Relaxed structures from a DFT study of interstitial B at the (101)[010] symmetric tilt grain boundary in θ-CuAl2

They can include metastable forms and reference structures, such as a clean host or a free molecule. Learned potentials proposed many of the starting structures, and made any amorphous part.

A slab (Al112BCu56), relaxed in r2SCAN with the first 28 atoms held:
169
Lattice="9.0021 -3.8423 0 6.0014 7.6847 0 0 0 38.04" pbc="T T F"
Cu 5.957 0.001 16.125
Cu 11.958 0.001 16.125
Cu 8.958 3.843 16.125
Cu 14.96 3.843 16.125
Al 8.061 -1.443 16.526
Al 5.061 2.399 16.526
Al 11.062 2.399 16.526
Al 8.061 6.241 16.526
Cu 6.03 -1.553 18.077
Al 4.078 0.04 18.078
Al 10.079 0.041 18.078
Al 1.004 0.894 18.084
Al 7.005 0.895 18.084
Cu 3.03 2.289 18.077
Cu 9.031 2.29 18.077
Al 7.079 3.883 18.078
Al 13.08 3.883 18.078
Al 4.005 4.737 18.084
Al 10.006 4.737 18.084
Cu 6.03 6.132 18.077
Al 8.042 -1.456 19.645
Al 5.041 2.386 19.645
Al 11.043 2.386 19.645
Al 8.042 6.228 19.645
Cu 5.951 -0.002 20.035
Cu 11.953 -0.001 20.035
Cu 8.952 3.841 20.035
Cu 14.954 3.84 20.035
Al 7.315 -2.092 6.498
Al 10.315 1.75 6.497
Al 4.314 1.75 6.497
Al 7.314 5.593 6.496
Cu 5.968 -0.021 6.762
Cu 11.97 -0.021 6.76
Cu 8.969 3.821 6.761
Cu 14.971 3.821 6.76
Al 3.99 -1.564 7.144
Al 9.993 -1.563 7.141
Al 6.991 2.279 7.144
Al 12.993 2.279 7.142
Al 2.008 -0.074 8.303
Al 8.01 -0.075 8.304
Al 5.008 3.769 8.304
Al 11.01 3.767 8.304
Cu 5.996 -1.616 8.653
Cu 2.995 2.227 8.652
Cu 8.996 2.227 8.652
Cu 5.995 6.069 8.652
Al 8.014 -3.141 9.005
Al 5.013 0.702 9.006
Al 11.015 0.703 9.005
Al 8.013 4.545 9.005
Al 3.953 -1.64 10.179
Al 9.955 -1.639 10.178
Al 6.954 2.203 10.179
Al 12.956 2.202 10.179
Cu 2.977 0.695 10.527
Cu 8.979 0.694 10.528
Cu 5.979 4.537 10.527
Cu 11.98 4.536 10.528
Al 6.942 -0.799 10.855
Al 3.942 3.043 10.855
Al 9.944 3.043 10.855
Al 6.943 6.886 10.854
Al 8.025 -3.153 12.045
Al 5.024 0.689 12.044
Al 11.026 0.689 12.044
Al 8.025 4.532 12.044
Cu 2.981 -0.809 12.395
Cu 8.983 -0.809 12.395
Cu 5.982 3.033 12.396
Cu 11.983 3.033 12.396
Al 2.024 1.541 12.72
Al 8.024 1.539 12.72
Al 5.024 5.382 12.72
Al 11.025 5.383 12.72
Al 6.939 -0.812 13.908
Al 3.938 3.029 13.91
Al 9.939 3.03 13.908
Al 6.938 6.872 13.908
Cu 8.981 -2.308 14.27
Cu 5.982 1.534 14.27
Cu 11.983 1.535 14.27
Cu 8.981 5.377 14.269
Al 3.948 0.023 14.59
Al 9.95 0.021 14.591
Al 6.949 3.864 14.591
Al 12.951 3.864 14.592
Al 2.081 1.532 15.72
Al 8.084 1.533 15.72
Al 5.083 5.375 15.72
Al 11.083 5.376 15.719
Al 2.08 1.532 20.451
Al 8.081 1.533 20.452
Al 5.081 5.374 20.452
Al 11.081 5.374 20.453
Al 3.949 0.026 21.581
Al 9.951 0.026 21.577
Al 6.947 3.871 21.584
Al 12.95 3.868 21.58
Cu 8.985 -2.311 21.89
Cu 5.981 1.536 21.893
Cu 11.986 1.533 21.893
Cu 8.981 5.376 21.895
Al 6.941 -0.815 22.248
Al 3.944 3.032 22.251
Al 9.944 3.031 22.251
Al 6.94 6.87 22.251
Al 2.033 1.528 23.432
Al 8.027 1.531 23.435
Al 11.036 5.371 23.435
Al 5.034 5.374 23.45
Cu 2.985 -0.817 23.78
Cu 8.99 -0.819 23.773
Cu 5.986 3.031 23.786
Cu 11.99 3.023 23.778
Al 8.045 -3.168 24.117
Al 5.034 0.683 24.118
Al 11.04 0.683 24.117
Al 8.033 4.529 24.128
Al 6.945 -0.817 25.293
Al 3.956 3.04 25.318
Al 9.957 3.04 25.315
Al 6.946 6.871 25.34
Cu 2.982 0.684 25.642
Cu 8.995 0.696 25.63
Cu 12.004 4.525 25.638
Cu 5.994 4.542 25.663
Al 3.952 -1.664 25.989
Al 9.94 -1.664 25.984
Al 6.963 2.204 25.995
Al 12.965 2.191 26.005
Al 5.06 0.69 27.125
Al 8.039 -3.147 27.208
Al 11.052 0.701 27.155
Al 8.033 4.546 27.192
Cu 5.994 -1.662 27.506
Cu 3.008 2.196 27.495
Cu 9.013 2.202 27.511
Cu 5.991 6.035 27.566
Al 8.003 -0.13 27.796
Al 2.039 -0.146 27.878
Al 5.019 3.695 27.879
Al 11.057 3.691 27.862
Al 9.957 -1.651 28.958
Al 3.975 -1.629 29.032
Al 6.974 2.205 29.052
Al 12.991 2.193 29.124
Cu 6.038 -0.12 29.377
Cu 2.933 3.699 29.414
Cu 8.986 3.747 29.407
Cu 6.012 7.586 29.467
Al 4.078 1.38 29.634
Al 10.036 1.545 29.687
Al 6.984 -2.414 29.755
Al 6.96 5.267 29.804
B 10.085 -0.288 30.786
Al 2.077 -0.115 30.925
Al 7.965 0.019 30.948
Al 5.01 3.756 30.966
Al 11.01 3.802 30.962
Cu 9.187 -2.211 31.28
Cu 11.969 1.387 31.339
Cu 6.023 1.452 31.341
Cu 9.039 5.323 31.306
Al 4.884 -0.78 31.556
Al 7.681 3.25 31.574
Al 13.648 3.339 31.588
Al 2.686 2.457 31.726

A slab (Al112BCu56), relaxed in r2SCAN with the first 28 atoms held:
169
Lattice="9.0021 -3.8423 0 6.0014 7.6847 0 0 0 38.04" pbc="T T F"
Cu 5.957 0.001 16.125
Cu 11.958 0.001 16.125
Cu 8.958 3.843 16.125
Cu 14.96 3.843 16.125
Al 8.061 -1.443 16.526
Al 5.061 2.399 16.526
Al 11.062 2.399 16.526
Al 8.061 6.241 16.526
Cu 6.03 -1.553 18.077
Al 4.078 0.04 18.078
Al 10.079 0.041 18.078
Al 1.004 0.894 18.084
Al 7.005 0.895 18.084
Cu 3.03 2.289 18.077
Cu 9.031 2.29 18.077
Al 7.079 3.883 18.078
Al 13.08 3.883 18.078
Al 4.005 4.737 18.084
Al 10.006 4.737 18.084
Cu 6.03 6.132 18.077
Al 8.042 -1.456 19.645
Al 5.041 2.386 19.645
Al 11.043 2.386 19.645
Al 8.042 6.228 19.645
Cu 5.951 -0.002 20.035
Cu 11.953 -0.001 20.035
Cu 8.952 3.841 20.035
Cu 14.954 3.84 20.035
Al 12.242 4.805 6.303
Al 10.218 1.705 6.447
Al 7.275 5.754 6.449
Al 4.388 1.693 6.472
Cu 8.756 -3.666 6.746
Cu 6.092 -0.186 6.704
Cu 11.954 -0.021 6.704
Cu 8.939 3.873 6.671
Al 3.944 -1.492 7.102
Al 9.985 -1.442 7.097
Al 12.943 2.233 7.09
Al 6.995 2.262 7.086
B 7.84 -1.743 7.213
Al 5.024 3.761 8.232
Al 1.952 -0.016 8.274
Al 7.974 0.04 8.386
Al 10.923 3.738 8.419
Cu 6.036 -1.653 8.65
Cu 2.993 2.228 8.593
Cu 8.98 2.269 8.619
Cu 5.954 6.114 8.588
Al 7.97 4.596 8.922
Al 5.038 0.679 8.979
Al 11.017 0.726 8.982
Al 8.019 -3.119 9.074
Al 3.945 -1.653 10.157
Al 10.005 -1.624 10.218
Al 6.96 2.233 10.166
Al 12.937 2.212 10.159
Cu 3.002 0.69 10.499
Cu 8.998 0.709 10.537
Cu 5.953 4.551 10.487
Cu 11.974 4.539 10.56
Al 3.934 3.048 10.823
Al 6.942 6.891 10.822
Al 6.945 -0.797 10.883
Al 9.92 3.038 10.908
Al 5.02 0.692 12.032
Al 11.035 0.681 12.048
Al 8.005 4.545 12.023
Al 8.037 -3.161 12.061
Cu 2.973 -0.811 12.383
Cu 8.984 -0.811 12.406
Cu 5.977 3.038 12.375
Cu 11.987 3.032 12.409
Al 2.036 1.535 12.718
Al 8.022 1.544 12.72
Al 5.021 5.375 12.703
Al 11.015 5.386 12.726
Al 6.941 -0.813 13.914
Al 3.939 3.027 13.908
Al 9.937 3.023 13.919
Al 6.938 6.868 13.904
Cu 8.986 -2.311 14.275
Cu 5.978 1.535 14.261
Cu 11.988 1.53 14.27
Cu 8.98 5.374 14.266
Al 3.952 0.019 14.579
Al 9.954 0.023 14.594
Al 6.952 3.862 14.576
Al 12.952 3.864 14.602
Al 2.086 1.532 15.72
Al 8.081 1.533 15.716
Al 5.087 5.369 15.72
Al 11.082 5.377 15.72
Al 2.078 1.534 20.448
Al 8.082 1.534 20.45
Al 5.079 5.377 20.449
Al 11.081 5.376 20.447
Al 3.945 0.03 21.573
Al 9.948 0.028 21.575
Al 6.946 3.872 21.574
Al 12.948 3.871 21.574
Cu 8.984 -2.309 21.894
Cu 5.983 1.534 21.892
Cu 11.985 1.534 21.893
Cu 8.985 5.376 21.893
Al 6.945 -0.811 22.249
Al 3.943 3.031 22.249
Al 9.946 3.031 22.249
Al 6.945 6.873 22.248
Al 2.036 1.533 23.432
Al 8.039 1.532 23.432
Al 5.038 5.374 23.433
Al 11.039 5.375 23.432
Cu 2.99 -0.814 23.773
Cu 8.991 -0.814 23.775
Cu 5.991 3.028 23.774
Cu 11.993 3.028 23.774
Al 8.039 -3.157 24.121
Al 5.037 0.685 24.12
Al 11.039 0.685 24.12
Al 8.038 4.528 24.12
Al 6.953 -0.808 25.309
Al 3.952 3.034 25.309
Al 9.954 3.034 25.309
Al 6.954 6.876 25.309
Cu 2.991 0.689 25.637
Cu 8.993 0.69 25.637
Cu 5.992 4.532 25.637
Cu 11.994 4.532 25.637
Al 3.956 -1.653 25.985
Al 9.958 -1.654 25.985
Al 6.957 2.189 25.985
Al 12.958 2.189 25.986
Al 8.045 -3.148 27.165
Al 5.044 0.694 27.165
Al 11.046 0.695 27.165
Al 8.046 4.538 27.165
Cu 6.008 -1.656 27.505
Cu 3.007 2.186 27.505
Cu 9.009 2.187 27.504
Cu 6.008 6.028 27.505
Al 2.039 -0.156 27.848
Al 8.041 -0.156 27.848
Al 5.04 3.686 27.848
Al 11.042 3.687 27.848
Al 3.981 -1.655 29.031
Al 9.981 -1.655 29.03
Al 6.982 2.187 29.032
Al 12.982 2.187 29.031
Cu 5.996 -0.126 29.37
Cu 2.995 3.716 29.37
Cu 8.997 3.717 29.37
Cu 5.996 7.559 29.37
Al 6.978 -2.431 29.73
Al 3.979 1.412 29.73
Al 9.98 1.412 29.73
Al 6.979 5.254 29.73
Al 2 -0.081 30.883
Al 8.001 -0.082 30.882
Al 5.001 3.761 30.884
Al 11.002 3.76 30.884
Cu 9.024 -2.38 31.265
Cu 6.024 1.463 31.266
Cu 12.025 1.462 31.266
Cu 9.024 5.305 31.266
Al 4.68 -0.604 31.531
Al 10.681 -0.605 31.53
Al 7.681 3.237 31.531
Al 13.682 3.237 31.531

A slab (Al112BCu56), relaxed in r2SCAN with the first 28 atoms held:
169
Lattice="9.0021 -3.8423 0 6.0014 7.6847 0 0 0 38.04" pbc="T T F"
Cu 5.957 0.001 16.125
Cu 11.958 0.001 16.125
Cu 8.958 3.843 16.125
Cu 14.96 3.843 16.125
Al 8.061 -1.443 16.526
Al 5.061 2.399 16.526
Al 11.062 2.399 16.526
Al 8.061 6.241 16.526
Cu 6.03 -1.553 18.077
Al 4.078 0.04 18.078
Al 10.079 0.041 18.078
Al 1.004 0.894 18.084
Al 7.005 0.895 18.084
Cu 3.03 2.289 18.077
Cu 9.031 2.29 18.077
Al 7.079 3.883 18.078
Al 13.08 3.883 18.078
Al 4.005 4.737 18.084
Al 10.006 4.737 18.084
Cu 6.03 6.132 18.077
Al 8.042 -1.456 19.645
Al 5.041 2.386 19.645
Al 11.043 2.386 19.645
Al 8.042 6.228 19.645
Cu 5.951 -0.002 20.035
Cu 11.953 -0.001 20.035
Cu 8.952 3.841 20.035
Cu 14.954 3.84 20.035
B 8.17 -0.062 6.412
Al 7.353 -2.135 6.526
Al 9.874 1.329 6.486
Al 4.378 1.734 6.462
Al 7.405 5.613 6.495
Cu 6.045 -0.08 6.689
Cu 2.999 3.83 6.749
Cu 9.006 3.783 6.801
Cu 5.999 7.656 6.768
Al 7.201 2.077 6.914
Al 9.937 -1.472 6.985
Al 12.996 2.251 7.098
Al 4.027 -1.58 7.154
Al 5.08 3.717 8.246
Al 2.043 -0.071 8.277
Al 11.043 3.697 8.287
Al 7.994 -0.134 8.57
Cu 2.979 2.221 8.587
Cu 6.037 6.039 8.616
Cu 6.007 -1.638 8.668
Cu 9.014 2.238 8.72
Al 8.041 -3.166 9.021
Al 5.013 0.691 8.976
Al 11.044 0.709 8.991
Al 8.049 4.548 9.028
Al 12.966 2.198 10.136
Al 3.972 -1.637 10.19
Al 9.97 -1.64 10.185
Al 6.953 2.187 10.175
Cu 2.985 0.712 10.507
Cu 5.972 4.519 10.493
Cu 11.996 4.525 10.531
Cu 9.018 0.706 10.598
Al 3.946 3.042 10.821
Al 6.973 6.868 10.824
Al 9.963 3.054 10.885
Al 6.909 -0.825 10.957
Al 8.049 -3.175 12.044
Al 5.013 0.709 12.038
Al 8.025 4.538 12.039
Al 11.052 0.672 12.068
Cu 2.982 -0.804 12.388
Cu 8.988 -0.825 12.419
Cu 5.994 3.038 12.39
Cu 12.002 3.019 12.389
Al 2.029 1.534 12.72
Al 8.024 1.538 12.745
Al 5.04 5.374 12.71
Al 11.031 5.374 12.723
Al 6.94 -0.817 13.925
Al 3.943 3.035 13.902
Al 9.951 3.028 13.916
Al 6.944 6.865 13.907
Cu 8.986 -2.319 14.276
Cu 5.976 1.537 14.269
Cu 11.994 1.534 14.272
Cu 8.99 5.379 14.27
Al 3.947 0.025 14.583
Al 9.954 0.022 14.596
Al 6.95 3.87 14.589
Al 12.952 3.861 14.592
Al 2.085 1.532 15.722
Al 8.083 1.536 15.718
Al 5.085 5.375 15.723
Al 11.088 5.373 15.722
Al 2.078 1.535 20.448
Al 8.08 1.534 20.448
Al 11.083 5.376 20.448
Al 5.079 5.377 20.451
Al 3.945 0.031 21.573
Al 9.947 0.03 21.574
Al 6.948 3.873 21.574
Al 12.95 3.872 21.576
Cu 8.985 -2.308 21.893
Cu 5.983 1.534 21.892
Cu 11.983 1.535 21.893
Cu 8.985 5.377 21.892
Al 6.945 -0.81 22.249
Al 3.943 3.032 22.247
Al 9.944 3.032 22.25
Al 6.945 6.874 22.248
Al 2.036 1.535 23.432
Al 8.037 1.533 23.432
Al 5.036 5.377 23.431
Al 11.039 5.377 23.431
Cu 2.989 -0.812 23.773
Cu 8.991 -0.813 23.774
Cu 5.99 3.03 23.773
Cu 11.992 3.03 23.774
Al 8.038 -3.155 24.12
Al 5.037 0.687 24.119
Al 11.038 0.687 24.12
Al 8.038 4.529 24.119
Al 6.953 -0.806 25.309
Al 3.952 3.036 25.309
Al 9.953 3.036 25.308
Al 6.952 6.879 25.308
Cu 2.99 0.693 25.636
Cu 8.992 0.693 25.636
Cu 5.991 4.535 25.636
Cu 11.993 4.535 25.636
Al 3.956 -1.65 25.984
Al 9.956 -1.65 25.985
Al 6.955 2.191 25.984
Al 12.958 2.192 25.985
Al 8.044 -3.143 27.165
Al 5.043 0.699 27.164
Al 11.044 0.698 27.164
Al 8.044 4.541 27.163
Cu 6.006 -1.652 27.504
Cu 3.005 2.19 27.505
Cu 9.006 2.19 27.503
Cu 6.006 6.032 27.504
Al 2.037 -0.152 27.847
Al 8.039 -0.152 27.847
Al 5.038 3.69 27.846
Al 11.039 3.691 27.846
Al 3.979 -1.651 29.03
Al 9.979 -1.652 29.03
Al 6.979 2.192 29.03
Al 12.98 2.192 29.029
Cu 5.994 -0.121 29.369
Cu 2.992 3.721 29.369
Cu 8.995 3.721 29.368
Cu 5.993 7.562 29.37
Al 6.977 -2.426 29.729
Al 3.976 1.416 29.729
Al 9.976 1.416 29.729
Al 6.978 5.258 29.729
Al 1.998 -0.076 30.883
Al 7.998 -0.078 30.884
Al 4.999 3.765 30.88
Al 10.998 3.766 30.883
Cu 9.021 -2.375 31.265
Cu 6.021 1.468 31.264
Cu 12.022 1.467 31.264
Cu 9.021 5.31 31.265
Al 4.677 -0.6 31.528
Al 10.676 -0.6 31.528
Al 7.68 3.242 31.529
Al 13.675 3.245 31.53

A slab (Al112BCu56), relaxed in r2SCAN with the first 28 atoms held:
169
Lattice="9.0021 -3.8423 0 6.0014 7.6847 0 0 0 38.04" pbc="T T F"
Cu 5.957 0.001 16.125
Cu 11.958 0.001 16.125
Cu 8.958 3.843 16.125
Cu 14.96 3.843 16.125
Al 8.061 -1.443 16.526
Al 5.061 2.399 16.526
Al 11.062 2.399 16.526
Al 8.061 6.241 16.526
Cu 6.03 -1.553 18.077
Al 4.078 0.04 18.078
Al 10.079 0.041 18.078
Al 1.004 0.894 18.084
Al 7.005 0.895 18.084
Cu 3.03 2.289 18.077
Cu 9.031 2.29 18.077
Al 7.079 3.883 18.078
Al 13.08 3.883 18.078
Al 4.005 4.737 18.084
Al 10.006 4.737 18.084
Cu 6.03 6.132 18.077
Al 8.042 -1.456 19.645
Al 5.041 2.386 19.645
Al 11.043 2.386 19.645
Al 8.042 6.228 19.645
Cu 5.951 -0.002 20.035
Cu 11.953 -0.001 20.035
Cu 8.952 3.841 20.035
Cu 14.954 3.84 20.035
Al 7.316 -2.093 6.498
Al 4.314 1.748 6.498
Al 10.315 1.748 6.497
Al 7.313 5.589 6.497
Cu 5.968 -0.023 6.76
Cu 11.969 -0.023 6.761
Cu 8.969 3.819 6.76
Cu 14.97 3.819 6.761
Al 3.99 -1.565 7.142
Al 9.991 -1.565 7.144
Al 6.991 2.277 7.143
Al 12.992 2.276 7.145
Al 2.008 -0.077 8.303
Al 8.009 -0.075 8.304
Al 5.009 3.766 8.304
Al 11.009 3.767 8.303
Cu 5.995 -1.617 8.652
Cu 2.995 2.225 8.652
Cu 8.996 2.225 8.652
Cu 5.995 6.067 8.653
Al 8.013 -3.141 9.006
Al 5.013 0.701 9.005
Al 11.014 0.701 9.006
Al 8.013 4.543 9.005
Al 3.953 -1.642 10.178
Al 9.955 -1.641 10.179
Al 6.954 2.201 10.178
Al 12.956 2.201 10.18
Cu 2.978 0.693 10.527
Cu 8.979 0.693 10.528
Cu 5.979 4.535 10.529
Cu 11.98 4.536 10.527
Al 6.943 -0.8 10.854
Al 3.943 3.042 10.855
Al 9.944 3.042 10.854
Al 6.944 6.884 10.855
Al 8.026 -3.154 12.043
Al 5.025 0.689 12.044
Al 11.026 0.688 12.044
Al 8.027 4.531 12.045
Cu 2.982 -0.81 12.396
Cu 8.983 -0.81 12.395
Cu 5.983 3.032 12.396
Cu 11.984 3.033 12.396
Al 2.024 1.539 12.72
Al 8.025 1.539 12.72
Al 5.024 5.382 12.721
Al 11.026 5.382 12.719
Al 6.94 -0.813 13.909
Al 3.938 3.029 13.909
Al 9.939 3.029 13.908
Al 6.94 6.871 13.909
Cu 8.982 -2.309 14.269
Cu 5.982 1.534 14.27
Cu 11.983 1.533 14.27
Cu 8.983 5.376 14.27
Al 3.948 0.021 14.59
Al 9.95 0.021 14.591
Al 6.95 3.864 14.592
Al 12.951 3.864 14.591
Al 2.082 1.533 15.719
Al 8.084 1.532 15.72
Al 5.083 5.375 15.719
Al 11.085 5.375 15.719
Al 8.081 1.533 20.448
Al 2.081 1.53 20.452
Al 5.08 5.376 20.451
Al 11.08 5.376 20.451
Al 3.948 0.023 21.579
Al 9.946 0.027 21.575
Al 6.948 3.87 21.576
Al 12.948 3.872 21.581
Cu 8.984 -2.312 21.893
Cu 5.982 1.533 21.891
Cu 11.982 1.534 21.894
Cu 8.983 5.375 21.896
Al 6.942 -0.813 22.246
Al 9.944 3.032 22.249
Al 3.937 3.026 22.252
Al 6.942 6.871 22.25
Al 2.027 1.528 23.438
Al 8.034 1.539 23.433
Al 5.026 5.379 23.439
Al 11.03 5.375 23.449
Cu 2.986 -0.823 23.783
Cu 8.984 -0.813 23.77
Cu 5.983 3.034 23.77
Cu 11.985 3.031 23.778
Al 8.025 -3.15 24.12
Al 5.033 0.685 24.116
Al 11.026 0.692 24.119
Al 8.034 4.52 24.123
Al 6.939 -0.819 25.314
Al 3.947 3.032 25.294
Al 9.952 3.034 25.324
Al 6.948 6.886 25.316
Cu 2.989 0.681 25.639
Cu 8.975 0.694 25.638
Cu 5.988 4.545 25.643
Cu 11.985 4.534 25.652
Al 3.934 -1.672 26.025
Al 9.954 -1.649 25.985
Al 6.941 2.19 25.971
Al 12.943 2.203 26
Al 8.044 -3.132 27.173
Al 5.033 0.69 27.162
Al 11.013 0.707 27.161
Al 8.02 4.525 27.225
Cu 5.982 -1.663 27.541
Cu 2.996 2.203 27.489
Cu 8.995 2.204 27.519
Cu 6.004 6.068 27.508
Al 8.04 -0.168 27.831
Al 4.979 3.762 27.828
Al 2.059 -0.149 27.857
Al 11.01 3.675 27.886
Al 6.85 2.279 28.897
Al 9.972 -1.626 29.014
Al 3.973 -1.659 29.076
Al 12.996 2.226 29.061
Cu 6.016 -0.104 29.391
Cu 2.991 3.756 29.354
Cu 6.024 7.592 29.403
Cu 8.929 3.623 29.549
Al 7 -2.44 29.736
Al 4.029 1.48 29.707
Al 7.006 5.338 29.732
Al 10.041 1.372 29.776
B 8.136 1.862 30.669
Al 2.052 0.01 30.913
Al 11.044 3.784 30.914
Al 8.05 -0.23 30.975
Al 4.948 3.807 30.962
Cu 6.16 1.527 31.239
Cu 9.075 -2.37 31.314
Cu 12.035 1.468 31.308
Cu 9.073 5.43 31.309
Al 11.028 -0.879 31.537
Al 4.725 -0.492 31.557
Al 13.704 3.252 31.568
Al 7.513 3.615 31.78

A slab (Al112BCu56), relaxed in r2SCAN with the first 28 atoms held:
169
Lattice="9.0021 -3.8423 0 6.0014 7.6847 0 0 0 38.04" pbc="T T F"
Cu 5.957 0.001 16.125
Cu 11.958 0.001 16.125
Cu 8.958 3.843 16.125
Cu 14.96 3.843 16.125
Al 8.061 -1.443 16.526
Al 5.061 2.399 16.526
Al 11.062 2.399 16.526
Al 8.061 6.241 16.526
Cu 6.03 -1.553 18.077
Al 4.078 0.04 18.078
Al 10.079 0.041 18.078
Al 1.004 0.894 18.084
Al 7.005 0.895 18.084
Cu 3.03 2.289 18.077
Cu 9.031 2.29 18.077
Al 7.079 3.883 18.078
Al 13.08 3.883 18.078
Al 4.005 4.737 18.084
Al 10.006 4.737 18.084
Cu 6.03 6.132 18.077
Al 8.042 -1.456 19.645
Al 5.041 2.386 19.645
Al 11.043 2.386 19.645
Al 8.042 6.228 19.645
Cu 5.951 -0.002 20.035
Cu 11.953 -0.001 20.035
Cu 8.952 3.841 20.035
Cu 14.954 3.84 20.035
Al 7.314 -2.094 6.499
Al 4.313 1.749 6.497
Al 10.313 1.748 6.497
Al 7.314 5.591 6.498
Cu 5.968 -0.022 6.762
Cu 11.97 -0.022 6.761
Cu 8.969 3.82 6.761
Cu 14.97 3.82 6.762
Al 3.99 -1.564 7.145
Al 9.992 -1.564 7.144
Al 6.992 2.278 7.143
Al 12.992 2.278 7.145
Al 2.007 -0.075 8.304
Al 8.01 -0.075 8.304
Al 5.01 3.767 8.303
Al 11.01 3.767 8.304
Cu 5.996 -1.616 8.653
Cu 2.995 2.226 8.653
Cu 8.996 2.226 8.653
Cu 5.995 6.068 8.653
Al 8.014 -3.141 9.007
Al 5.013 0.702 9.006
Al 11.014 0.702 9.005
Al 8.013 4.544 9.006
Al 3.954 -1.641 10.18
Al 9.956 -1.64 10.18
Al 6.954 2.202 10.179
Al 12.955 2.202 10.179
Cu 2.978 0.694 10.528
Cu 8.979 0.694 10.529
Cu 5.978 4.536 10.528
Cu 11.98 4.536 10.529
Al 6.944 -0.8 10.856
Al 3.943 3.042 10.854
Al 9.944 3.042 10.856
Al 6.942 6.885 10.855
Al 8.026 -3.154 12.045
Al 5.025 0.689 12.045
Al 11.027 0.689 12.045
Al 8.025 4.531 12.044
Cu 2.981 -0.81 12.395
Cu 8.984 -0.81 12.397
Cu 5.982 3.033 12.396
Cu 11.983 3.033 12.397
Al 2.024 1.539 12.721
Al 8.024 1.54 12.72
Al 5.024 5.382 12.72
Al 11.024 5.382 12.72
Al 6.939 -0.813 13.909
Al 3.938 3.029 13.909
Al 9.939 3.029 13.909
Al 6.939 6.872 13.909
Cu 8.982 -2.309 14.27
Cu 5.981 1.534 14.27
Cu 11.982 1.534 14.27
Cu 8.981 5.377 14.27
Al 3.949 0.021 14.589
Al 9.95 0.022 14.592
Al 6.95 3.864 14.592
Al 12.951 3.864 14.591
Al 2.083 1.532 15.72
Al 8.083 1.533 15.721
Al 5.083 5.375 15.719
Al 11.084 5.375 15.719
Al 2.079 1.53 20.449
Al 11.079 5.375 20.45
Al 8.08 1.534 20.451
Al 5.082 5.375 20.45
Al 3.946 0.027 21.582
Al 9.946 0.026 21.578
Al 6.949 3.872 21.579
Al 12.946 3.869 21.573
Cu 8.984 -2.313 21.893
Cu 5.979 1.535 21.893
Cu 11.983 1.53 21.895
Cu 8.983 5.379 21.895
Al 6.942 -0.813 22.247
Al 9.94 3.03 22.245
Al 6.949 6.878 22.249
Al 3.937 3.027 22.253
Al 2.035 1.529 23.443
Al 8.032 1.531 23.435
Al 5.032 5.377 23.434
Al 11.03 5.375 23.433
Cu 2.986 -0.814 23.789
Cu 8.988 -0.818 23.773
Cu 5.984 3.028 23.775
Cu 11.983 3.025 23.769
Al 8.029 -3.157 24.116
Al 5.028 0.694 24.124
Al 11.042 0.677 24.125
Al 8.033 4.525 24.119
Al 6.937 -0.814 25.288
Al 3.949 3.027 25.329
Al 9.944 3.038 25.309
Al 6.955 6.875 25.317
Cu 9.005 0.691 25.636
Cu 5.982 4.528 25.635
Cu 11.982 4.533 25.631
Cu 3.001 0.687 25.664
Al 3.964 -1.653 26.006
Al 9.962 -1.666 25.979
Al 6.947 2.188 25.986
Al 12.946 2.188 25.985
Al 8.034 -3.172 27.134
Al 5.076 0.697 27.225
Al 11.042 0.718 27.187
Al 8.034 4.538 27.167
Cu 6.01 -1.638 27.513
Cu 3.01 2.185 27.54
Cu 8.989 2.204 27.512
Cu 6.004 6.027 27.493
Al 8.037 -0.143 27.759
Al 11.019 3.709 27.843
Al 2.072 -0.212 27.861
Al 5.003 3.721 27.864
Al 10.021 -1.74 28.979
Al 12.958 2.186 29.008
Al 6.926 2.279 29.048
Al 4.053 -1.626 29.094
Cu 2.942 3.736 29.41
Cu 8.982 3.719 29.398
Cu 5.981 7.526 29.374
Cu 6.182 -0.086 29.494
Al 6.963 -2.44 29.689
Al 6.986 5.265 29.731
Al 9.77 1.333 29.753
Al 4.023 1.446 29.763
B 8.439 -0.563 29.855
Al 1.983 -0.037 30.888
Al 10.94 3.806 30.92
Al 4.962 3.87 30.898
Cu 8.923 -2.317 31.207
Cu 11.893 1.506 31.235
Cu 8.994 5.358 31.293
Cu 5.914 1.584 31.393
Al 13.579 3.268 31.509
Al 4.666 -0.569 31.567
Al 10.532 -0.557 31.555
Al 7.668 3.291 31.572
Al 7.845 0.205 31.74
